Relaxed point defects in Pr2ScNbO7 (Imma)

Each is one defect in a periodic cell, named by the atoms that it adds and removes. Nearby atoms may have rearranged, and its site needn't be the most stable one. Unless it was free, the lattice is the bulk crystal's, which may come from another functional.

One interstitial Ag atom (AgNb2O14Pr4Sc2, net moment 1 μB), relaxed in r2SCAN with the lattice free:
23
Lattice="7.605 -0.005 0.0345 -3.8299 3.9303 -5.4884 3.8245 3.755 5.3665" pbc="T T T"
Pr 3.949 3.719 -5.165
O 1.557 3.567 -4.196
O -1.528 3.613 -4.11
Pr 1.852 5.501 -2.858
Sc -1.935 2.049 -2.775
Sc 1.928 2.033 -2.803
Pr 5.528 5.634 -2.562
O -0.017 2.098 -1.861
O 2.274 3.607 -1.472
O 5.28 3.587 -1.406
O -0.024 5.729 -1.42
O 3.783 5.798 -0.822
Nb 3.79 0.089 -0.101
Nb 3.772 3.828 -0.079
Pr 7.611 3.731 0.006
O 3.867 1.853 0.816
O 2.212 4.1 1.185
O 5.409 4.104 1.225
O 7.623 1.84 1.408
O 7.639 5.739 1.715
Ag 3.802 3.752 2.821
O 9.011 4.107 3.987
O 6.129 4.168 4.11
